Relaxed surfaces of MoTe5O18 (P-3)

Miller indices refer to the conventional cell with roughly a = 4.9 Å, c = 13.1 Å. A slab's termination, or an adsorbate's site, needn't be the most stable one. Unless it was free, the lattice is the bulk crystal's, which may come from another functional.

A (11-20) slab (5 Mo, 90 O and 25 Te atoms), relaxed in r2SCAN+rVV10:
120
Lattice="8.5177 0 0 0 13.0761 0 0 0 27.561" pbc="T T F"
O 4.705 12.179 6.95
O 4.064 9.114 7.194
O 5.124 9.699 7.203
O 0.498 4.362 7.497
O 5.218 6.515 7.525
O 2.863 0.778 7.942
O 0.233 9.711 7.967
O 5.651 1.323 8.123
Mo 4.328 0.018 8.332
O 2.794 5.479 8.255
O 2.897 11.204 8.488
Te 7.184 2.311 8.814
Te 6.934 8.492 8.875
Te 1.387 4.342 9.048
Te 4.207 6.513 9.006
Te 1.251 10.768 9.024
O 0.192 12.153 9.542
O 2.786 3.215 9.645
O 5.377 11.893 9.618
O 5.862 3.403 9.685
O 8.346 7.526 9.744
O 2.871 7.732 9.675
O 0.093 3.275 9.927
O 5.516 7.667 9.876
O 6.954 9.843 10.221
O 7.289 1.077 10.306
O 4.093 0.959 10.376
O 4.343 5.361 10.485
O 1.359 5.571 10.494
O 1.409 9.754 10.591
O 4.131 9.848 10.613
O 1.4 1.075 10.707
O 7.098 5.475 10.677
Te 2.968 2.09 11.236
Te 5.624 10.938 11.172
Mo 8.495 0.101 11.337
Te 5.723 4.332 11.362
Te 8.509 6.546 11.411
Te 2.834 8.693 11.361
O 7.116 11.969 11.761
O 4.33 3.234 12.008
O 1.423 7.629 12.078
O 1.657 3.237 12.184
O 7.031 3.25 12.234
O 4.133 7.581 12.178
O 7.212 7.669 12.23
O 1.234 11.975 12.181
O 4.456 12.011 12.237
O 5.78 9.821 12.766
O 3.03 1.092 12.866
O 8.338 1.073 12.875
O 0.147 5.402 12.928
O 5.588 5.46 12.914
O 2.754 9.784 12.917
O 2.883 5.407 13.108
O 8.475 9.854 13.092
O 5.72 1.078 13.176
Te 1.431 10.886 13.726
Mo 4.259 0 13.78
Te 7.087 2.19 13.835
Te 1.484 4.275 13.771
Te 4.259 6.538 13.78
Te 7.034 8.801 13.79
O 2.798 11.998 14.385
O 0.042 3.222 14.469
O 5.635 7.669 14.453
O 5.764 3.292 14.644
O 2.929 7.616 14.647
O 8.37 7.674 14.633
O 0.18 12.003 14.686
O 5.487 11.984 14.695
O 2.738 3.255 14.795
O 4.061 1.065 15.324
O 1.306 5.408 15.331
O 1.487 9.826 15.327
O 7.284 1.101 15.38
O 4.385 5.495 15.383
O 6.861 9.839 15.377
O 7.094 5.447 15.483
O 4.188 9.842 15.553
O 1.402 1.107 15.8
Te 5.684 4.383 16.2
Te 0.009 6.53 16.15
Te 2.794 8.744 16.199
Mo 0.023 12.975 16.224
Te 5.549 10.986 16.325
Te 2.894 2.138 16.389
O 4.387 3.228 16.948
O 1.419 7.601 16.884
O 7.117 12.001 16.853
O 7.109 3.322 16.97
O 7.159 7.505 17.067
O 4.175 7.715 17.076
O 4.425 12.117 17.185
O 1.564 3.233 17.34
O 1.229 11.999 17.255
O 8.425 9.801 17.634
O 3.001 5.409 17.685
O 0.171 5.55 17.817
O 3.141 1.183 17.943
O 5.646 5.344 17.886
O 2.655 9.673 17.875
O 5.732 9.861 17.915
O 8.326 0.924 18.019
Te 7.267 2.308 18.537
Te 7.13 8.735 18.513
Te 4.31 6.563 18.555
Te 1.583 4.584 18.686
Te 1.334 10.765 18.747
O 5.621 1.872 19.073
Mo 4.189 13.058 19.229
O 5.723 7.597 19.306
O 2.867 11.753 19.438
O 8.284 3.366 19.594
O 5.655 12.298 19.619
O 3.299 6.561 20.036
O 8.019 8.714 20.064
O 3.394 3.377 20.358
O 4.454 3.963 20.367
O 3.812 0.897 20.611

A (11-20) slab (5 Mo, 90 O and 25 Te atoms), relaxed in r2SCAN+rVV10:
120
Lattice="8.5177 0 0 0 13.0761 0 0 0 27.561" pbc="T T F"
O 4.69 12.201 6.936
O 4.001 9.054 7.189
O 5.048 9.66 7.216
O 0.505 4.363 7.493
O 5.254 6.473 7.548
O 2.851 0.791 7.946
O 0.242 9.716 7.963
O 5.644 1.327 8.127
Mo 4.315 0.022 8.327
O 2.8 5.475 8.254
O 2.899 11.223 8.507
Te 7.176 2.311 8.812
Te 6.935 8.489 8.882
Te 1.388 4.339 9.047
Te 4.215 6.501 9.01
Te 1.251 10.775 9.026
O 0.186 12.155 9.542
O 2.787 3.218 9.65
O 5.377 11.892 9.611
O 5.859 3.404 9.69
O 8.347 7.523 9.74
O 2.879 7.728 9.671
O 0.092 3.276 9.924
O 5.516 7.668 9.88
O 6.955 9.845 10.22
O 7.286 1.081 10.308
O 4.091 0.96 10.379
O 4.342 5.36 10.498
O 1.359 5.572 10.491
O 1.409 9.749 10.585
O 4.131 9.848 10.611
O 1.398 1.077 10.709
O 7.098 5.474 10.679
Te 2.968 2.091 11.239
Te 5.622 10.942 11.167
Mo 8.492 0.105 11.337
Te 5.724 4.329 11.368
Te 8.51 6.543 11.412
Te 2.836 8.691 11.357
O 7.114 11.971 11.761
O 4.33 3.232 12.014
O 1.424 7.629 12.074
O 1.657 3.237 12.186
O 7.033 3.25 12.238
O 4.133 7.58 12.178
O 7.213 7.668 12.226
O 1.233 11.975 12.177
O 4.455 12.013 12.235
O 5.779 9.821 12.761
O 3.028 1.092 12.869
O 8.338 1.073 12.877
O 0.149 5.402 12.93
O 5.59 5.46 12.918
O 2.753 9.783 12.913
O 2.882 5.406 13.11
O 8.475 9.854 13.088
O 5.719 1.079 13.178
Te 1.43 10.887 13.72
Mo 4.259 0 13.78
Te 7.087 2.189 13.841
Te 1.485 4.273 13.775
Te 4.259 6.538 13.78
Te 7.032 8.803 13.786
O 2.799 11.997 14.383
O 0.043 3.222 14.473
O 5.635 7.67 14.451
O 5.765 3.293 14.648
O 2.927 7.616 14.643
O 8.368 7.674 14.631
O 0.18 12.003 14.684
O 5.489 11.984 14.692
O 2.739 3.255 14.8
O 4.062 1.063 15.326
O 1.304 5.408 15.335
O 1.485 9.826 15.323
O 7.284 1.101 15.384
O 4.384 5.496 15.383
O 6.861 9.839 15.375
O 7.094 5.448 15.487
O 4.187 9.844 15.547
O 1.404 1.105 15.8
Te 0.008 6.533 16.149
Te 5.682 4.385 16.204
Te 2.793 8.747 16.193
Mo 0.026 12.971 16.224
Te 5.55 10.986 16.322
Te 2.895 2.134 16.394
O 1.42 7.603 16.882
O 7.12 11.999 16.852
O 4.386 3.228 16.95
O 7.108 3.327 16.976
O 7.158 7.505 17.07
O 4.176 7.716 17.063
O 4.426 12.116 17.182
O 1.562 3.232 17.341
O 1.232 11.996 17.253
O 8.426 9.8 17.637
O 3.001 5.408 17.681
O 0.17 5.554 17.821
O 5.638 5.348 17.89
O 2.658 9.672 17.871
O 5.73 9.858 17.911
O 8.332 0.921 18.019
O 3.141 1.184 17.95
Te 7.267 2.301 18.535
Te 7.13 8.737 18.514
Te 4.303 6.575 18.551
Te 1.582 4.587 18.679
Te 1.342 10.765 18.749
O 5.619 1.853 19.054
Mo 4.203 13.055 19.234
O 5.717 7.601 19.306
O 2.874 11.749 19.434
O 8.275 3.36 19.598
O 5.667 12.285 19.615
O 3.264 6.603 20.013
O 8.012 8.713 20.068
O 3.47 3.416 20.345
O 4.517 4.022 20.372
O 3.828 0.875 20.625

A (10-10) slab (3 Mo, 54 O and 15 Te atoms), relaxed in r2SCAN+rVV10:
72
Lattice="4.9177 0 0 0 13.0761 0 0 0 26.1676" pbc="T T F"
O 4.167 3.817 6.193
O 0.621 10.218 6.168
O 1.688 0.895 7.399
O 1.595 5.447 7.422
O 3.239 7.447 7.39
O 3.331 11.968 7.377
Te 0.051 4.463 7.627
Te 4.804 10.901 7.62
Mo 2.415 0.146 8.71
O 0.744 3.152 8.767
Te 2.518 6.66 8.812
O 4.112 9.677 8.846
O 0.943 11.853 8.762
O 3.971 1.167 8.918
O 3.993 5.315 8.928
O 0.866 7.648 8.948
O 1.52 1.054 10.09
O 1.773 5.45 10.18
O 3.079 11.948 10.202
Te 4.901 2.161 10.271
O 3.323 3.233 10.349
O 3.352 7.6 10.272
Te 4.916 8.677 10.312
O 1.563 9.756 10.361
O 0.871 3.291 11.518
O 4.262 1.059 11.636
O 4.065 9.799 11.588
Te 2.484 10.9 11.62
Te 2.456 4.373 11.651
O 0.733 7.601 11.694
O 4.037 5.439 11.777
O 0.925 11.974 11.869
O 3.391 11.99 12.91
O 1.565 5.447 12.961
Mo 0 0 13.084
O 3.111 3.264 13.075
Te 0 6.538 13.084
O 1.807 9.812 13.093
O 3.353 7.629 13.207
O 1.526 1.086 13.258
O 3.992 1.102 14.299
O 0.881 7.637 14.391
Te 2.434 2.176 14.547
O 4.185 5.475 14.474
Te 2.462 8.703 14.517
O 0.656 12.018 14.532
O 0.853 3.277 14.58
O 4.047 9.785 14.649
O 3.355 3.32 15.807
O 1.594 9.843 15.819
Te 0.002 4.399 15.856
O 1.566 5.476 15.896
Te 0.017 10.915 15.897
O 1.838 1.128 15.966
O 3.145 7.626 15.988
O 3.398 12.023 16.077
O 4.052 5.428 17.219
O 0.925 7.761 17.24
O 0.946 11.909 17.249
O 0.806 3.399 17.321
O 3.975 1.224 17.405
Te 2.4 6.416 17.356
O 4.174 9.924 17.401
Mo 2.503 12.93 17.458
Te 0.114 2.175 18.548
Te 4.867 8.613 18.54
O 3.323 7.629 18.745
O 1.587 1.108 18.791
O 1.679 5.629 18.777
O 3.23 12.181 18.769
O 4.297 2.859 20
O 0.751 9.259 19.975

A (01-12) slab (3 Mo, 54 O and 15 Te atoms), relaxed in r2SCAN+rVV10:
72
Lattice="4.9177 0 0 0 15.6056 0 0 0 25.3087" pbc="T T F"
O 4.187 0.067 7.248
O 3.052 7.951 7.205
O 3.095 3.062 7.338
O 1.007 13.996 8.32
O 0.777 8.88 8.42
O 1.487 1.111 8.503
O 1.4 6.181 8.515
O 1.496 11.398 8.549
O 0.726 3.659 8.684
Mo 4.861 0.153 8.771
Te 2.446 7.802 8.864
Te 2.472 2.721 8.965
O 3.96 12.055 8.956
Te 4.888 10.383 9.158
Te 2.284 13.075 9.244
Te 0.003 5.225 9.404
O 3.952 1.546 9.53
O 3.265 9.518 9.541
O 3.433 14.466 9.53
O 4.008 6.877 9.587
O 3.277 4.384 9.743
O 1.748 7.74 10.722
O 0.692 15.314 10.734
O 1.916 2.513 10.831
O 0.674 10.349 10.878
O 1.721 12.728 10.977
O 0.759 5.139 11.086
O 3.385 0.748 12.118
O 3.371 5.932 12.133
O 4.025 8.547 12.07
O 4.008 13.617 12.122
O 3.349 11.106 12.194
O 4.002 3.372 12.294
Te 0.018 15.31 12.431
Te 2.442 7.526 12.506
Mo 2.459 2.325 12.654
Te 0 10.127 12.654
Te 2.476 12.729 12.803
Te 4.899 4.945 12.878
O 0.916 1.277 13.015
O 1.569 9.148 13.114
O 1.533 3.901 13.19
O 0.91 6.637 13.187
O 0.893 11.708 13.238
O 1.547 14.322 13.176
O 4.159 15.115 14.223
O 3.196 7.526 14.331
O 4.243 9.906 14.431
O 3.002 2.136 14.477
O 4.226 4.94 14.575
O 3.169 12.514 14.587
O 1.64 0.265 15.566
O 0.909 13.378 15.722
O 0.965 3.103 15.779
O 1.484 5.788 15.779
O 1.653 10.736 15.768
Te 4.914 15.03 15.905
Te 2.634 7.18 16.065
Te 0.03 9.872 16.151
Te 2.446 1.928 16.344
O 0.957 8.2 16.352
Te 2.472 12.453 16.445
Mo 0.057 4.496 16.538
O 4.191 0.99 16.625
O 3.43 3.538 16.805
O 3.422 8.856 16.76
O 3.517 14.073 16.794
O 4.141 11.375 16.888
O 3.911 6.258 16.989
O 1.823 1.587 17.971
O 0.731 4.582 18.061
O 1.866 12.304 18.104

A (11-22) slab (5 Mo, 90 O and 25 Te atoms), relaxed in r2SCAN+rVV10:
120
Lattice="8.5177 0 0 0 13.9703 0 0 0 25.8959" pbc="T T F"
O 8.432 1.497 6.768
O 0.783 5.692 6.942
O 4.005 12.137 7.043
O 5.812 13.823 7.196
O 1.267 11.61 7.269
Te 6.988 1.135 7.724
O 5.838 2.612 7.84
Te 2.753 8.078 7.809
O 3.169 3.116 7.996
O 6.952 4.909 8.047
O 3.812 4.345 8.151
Te 8.422 6.161 8.421
Mo 4.293 12.954 8.463
O 7.161 7.502 8.627
O 2.817 9.744 8.639
O 5.745 9.715 8.714
O 4.138 7.285 8.805
O 3.93 0.796 8.897
O 1.339 7.466 8.869
O 8.498 9.812 8.858
Te 1.384 11.085 8.963
Te 5.608 4.064 9.131
O 2.875 12.373 9.423
O 7.185 0.761 9.508
O 1.387 0.931 9.579
O 5.639 12.323 9.558
O 0.167 12.508 9.593
Te 2.88 2.122 9.799
Te 6.99 9.104 9.831
O 1.551 3.449 10.249
O 0.071 5.56 10.195
O 5.542 5.627 10.218
O 4.442 3.11 10.324
O 7.003 3.377 10.262
O 2.858 5.722 10.428
Te 4.286 6.978 10.739
Mo 0.095 13.963 10.684
O 1.546 10.638 10.87
O 5.715 8.152 11.004
O 2.965 8.326 11.054
O 8.308 8.284 11.074
O 7.049 10.597 11.1
O 4.29 10.695 11.147
Te 1.43 4.951 11.425
Te 5.748 11.913 11.44
O 3.061 1.476 11.594
O 7.138 13.222 11.615
O 8.37 1.604 11.718
O 1.27 13.291 11.899
O 4.506 13.287 11.876
O 5.715 1.648 12.047
Te 7.106 2.934 12.124
Te 2.821 9.928 12.102
O 0.004 4.177 12.446
O 1.318 6.543 12.448
O 2.717 4.166 12.582
O 5.804 4.224 12.649
O 4.367 6.468 12.572
O 7.117 6.543 12.77
Mo 4.259 0.866 12.948
Te 0 7.851 12.948
O 1.401 9.159 13.126
O 2.713 11.478 13.247
O 4.15 9.233 13.324
O 5.801 11.535 13.314
O 7.199 9.159 13.448
O 8.514 11.525 13.45
O 2.803 0.083 13.849
Te 5.697 5.773 13.794
Te 1.411 12.767 13.772
O 4.011 2.414 14.02
O 7.247 2.41 13.996
O 0.147 0.127 14.178
O 5.457 0.255 14.302
O 1.38 2.479 14.281
Te 2.77 3.788 14.456
Te 7.088 10.75 14.471
O 4.228 5.006 14.749
O 1.468 5.104 14.796
O 0.21 7.417 14.822
O 5.553 7.376 14.842
O 2.802 7.549 14.892
O 6.972 5.064 15.026
Mo 8.423 1.738 15.212
Te 4.232 8.723 15.157
O 5.66 9.979 15.468
O 1.515 12.324 15.634
O 6.966 12.252 15.647
O 4.076 12.591 15.572
O 2.976 10.074 15.678
O 8.447 10.142 15.701
Te 1.528 6.598 16.065
Te 5.637 13.579 16.096
O 7.131 0.8 16.317
O 8.351 3.194 16.303
O 2.878 3.379 16.338
O 1.333 0.97 16.388
O 5.643 3.328 16.473
Te 2.91 11.637 16.765
Te 7.133 4.616 16.933
O 4.588 0.935 16.999
O 0.019 5.889 17.038
O 7.179 8.235 17.027
O 4.38 8.417 17.091
O 2.773 5.986 17.182
O 5.701 5.957 17.257
O 1.356 8.199 17.269
Mo 4.225 2.747 17.433
Te 0.096 9.54 17.475
O 4.705 11.356 17.745
O 1.566 10.792 17.849
O 5.349 12.586 17.9
Te 5.765 7.624 18.087
O 2.68 13.089 18.056
Te 1.53 0.596 18.172
O 7.25 4.092 18.627
O 2.706 1.878 18.7
O 4.513 3.565 18.853
O 7.735 10.01 18.954
O 0.086 0.234 19.128

A (11-22) slab (8 Mo, 144 O and 40 Te atoms), relaxed in r2SCAN+rVV10 with the first 70 atoms held:
192
Lattice="8.5177 0 0 0 13.9703 0 0 0 32.8003" pbc="T T F"
O 1.42 9.107 13.209
O 2.729 11.451 13.271
O 5.794 11.454 13.28
O 4.143 9.177 13.396
O 7.213 9.177 13.396
O 8.512 11.521 13.458
Te 5.678 5.821 13.711
Te 1.42 12.772 13.724
O 2.833 0.057 13.9
O 4.071 2.428 14.003
O 7.28 2.425 13.994
O 0.187 0.168 14.194
O 5.497 0.172 14.204
O 1.425 2.539 14.298
Te 2.839 3.795 14.473
Te 7.098 10.746 14.486
O 4.264 5.046 14.74
O 0.115 7.39 14.802
O 5.563 7.39 14.801
O 1.53 5.116 14.927
O 6.983 5.113 14.918
O 2.839 7.46 14.988
Mo 0 1.731 15.249
Te 4.259 8.716 15.249
O 5.679 9.972 15.51
O 1.535 12.32 15.581
O 6.988 12.316 15.572
O 2.954 10.043 15.697
O 8.402 10.043 15.697
O 4.253 12.387 15.759
Te 1.42 6.687 16.013
Te 5.678 13.637 16.026
O 7.092 0.923 16.201
O 3.021 3.291 16.295
O 8.33 3.294 16.304
O 1.238 1.037 16.505
O 4.446 1.034 16.496
O 5.684 3.405 16.599
Te 7.098 4.661 16.775
Te 2.839 11.611 16.788
O 0.005 5.911 17.041
O 1.304 8.255 17.103
O 4.374 8.255 17.103
O 2.724 5.978 17.219
O 5.788 5.981 17.228
O 7.098 8.326 17.29
Mo 4.259 2.597 17.551
Te 0 9.582 17.551
O 1.42 10.838 17.812
O 2.729 13.182 17.874
O 5.794 13.185 17.882
O 4.143 10.908 17.999
O 7.213 10.908 17.999
O 8.512 13.252 18.061
Te 1.42 0.532 18.327
Te 5.678 7.552 18.314
O 2.833 1.788 18.503
O 4.071 4.16 18.606
O 7.28 4.156 18.597
O 0.187 1.899 18.797
O 5.497 1.903 18.807
O 1.425 4.27 18.9
Te 2.839 5.526 19.076
Te 7.098 12.477 19.089
O 4.264 6.777 19.343
O 0.115 9.121 19.405
O 5.563 9.121 19.404
O 1.53 6.847 19.53
O 6.983 6.844 19.521
O 2.839 9.191 19.591
O 8.431 1.49 6.761
O 0.785 5.675 6.94
O 3.978 12.147 7.053
O 5.808 13.808 7.192
O 1.287 11.6 7.306
Te 6.983 1.122 7.708
Te 2.733 8.098 7.787
O 5.836 2.596 7.85
O 3.168 3.116 8.005
O 6.964 4.883 8.06
O 3.825 4.336 8.161
Te 8.424 6.147 8.418
Mo 4.281 12.951 8.478
O 7.161 7.49 8.611
O 2.824 9.734 8.669
O 5.749 9.708 8.664
O 4.121 7.284 8.767
O 8.51 9.803 8.85
O 3.927 0.793 8.901
O 1.336 7.463 8.851
Te 1.394 11.075 9.002
Te 5.617 4.044 9.15
O 7.184 0.746 9.496
O 2.883 12.361 9.458
O 1.383 0.925 9.575
O 5.639 12.305 9.55
O 0.175 12.493 9.616
Te 2.873 2.117 9.805
Te 6.985 9.106 9.795
O 0.075 5.568 10.201
O 5.531 5.634 10.198
O 4.433 3.105 10.336
O 1.552 3.443 10.275
O 7.005 3.371 10.29
O 2.841 5.726 10.414
Mo 0.072 0.001 10.68
Te 4.271 6.986 10.692
O 1.551 10.613 10.913
O 5.701 8.159 10.965
O 8.319 8.294 11.045
O 2.951 8.314 11.07
O 7.05 10.597 11.057
O 4.292 10.655 11.165
Te 1.429 4.956 11.434
Te 5.738 11.895 11.433
O 3.054 1.469 11.601
O 7.135 13.211 11.617
O 8.372 1.598 11.705
O 4.494 13.277 11.841
O 1.29 13.295 11.886
O 5.716 1.645 12.035
Te 7.113 2.931 12.169
Te 2.834 9.896 12.153
O 0.013 4.186 12.454
O 1.305 6.538 12.481
O 4.336 6.487 12.53
O 2.728 4.212 12.611
O 5.794 4.243 12.619
O 7.101 6.568 12.691
Mo 4.269 0.86 12.939
Te 8.499 7.867 12.908
Mo 8.508 3.468 19.861
Te 4.277 10.431 19.893
O 5.676 11.73 20.11
O 1.531 0.116 20.189
O 6.982 0.085 20.181
O 4.246 0.141 20.346
O 2.954 11.76 20.32
O 8.44 11.811 20.271
Te 5.664 1.396 20.631
Te 1.425 8.402 20.648
O 7.061 2.682 20.766
O 2.969 5.003 20.914
O 8.283 5.02 20.96
O 4.405 2.73 21.096
O 1.205 2.859 21.199
O 5.641 5.087 21.183
Te 7.038 6.403 21.367
Te 2.83 13.342 21.366
O 8.484 7.643 21.635
O 5.727 7.701 21.743
O 1.308 9.984 21.731
O 4.457 10.004 21.755
O 7.075 10.139 21.836
O 2.708 7.685 21.887
Mo 4.187 4.327 22.12
Te 8.505 11.312 22.108
O 1.417 12.572 22.386
O 2.707 0.884 22.525
O 5.772 0.957 22.51
O 8.343 1.223 22.464
O 4.184 12.73 22.599
O 7.246 12.664 22.603
Te 1.386 2.211 22.995
Te 5.791 9.192 23.005
O 2.875 3.403 23.225
O 4.083 5.805 23.184
O 5.592 3.582 23.305
O 1.376 5.937 23.342
O 7.138 5.993 23.25
Te 7.159 0.283 23.651
Te 2.865 7.223 23.798
O 0.332 3.535 23.899
O 2.923 10.835 23.949
O 4.267 8.495 23.95
O 0.138 11.014 24.034
O 1.435 8.564 24.131
O 7.027 8.59 24.137
O 5.615 10.808 24.189
Mo 8.495 5.347 24.322
Te 4.353 12.151 24.382
O 0.433 13.962 24.639
O 5.813 13.415 24.74
O 1.091 1.212 24.795
O 6.94 1.732 24.95
Te 1.526 10.2 25.013
Te 5.793 3.206 25.092
O 2.972 6.698 25.495
O 6.968 4.49 25.609
O 0.281 6.151 25.747
O 3.474 12.623 25.86
O 4.345 2.838 26.039
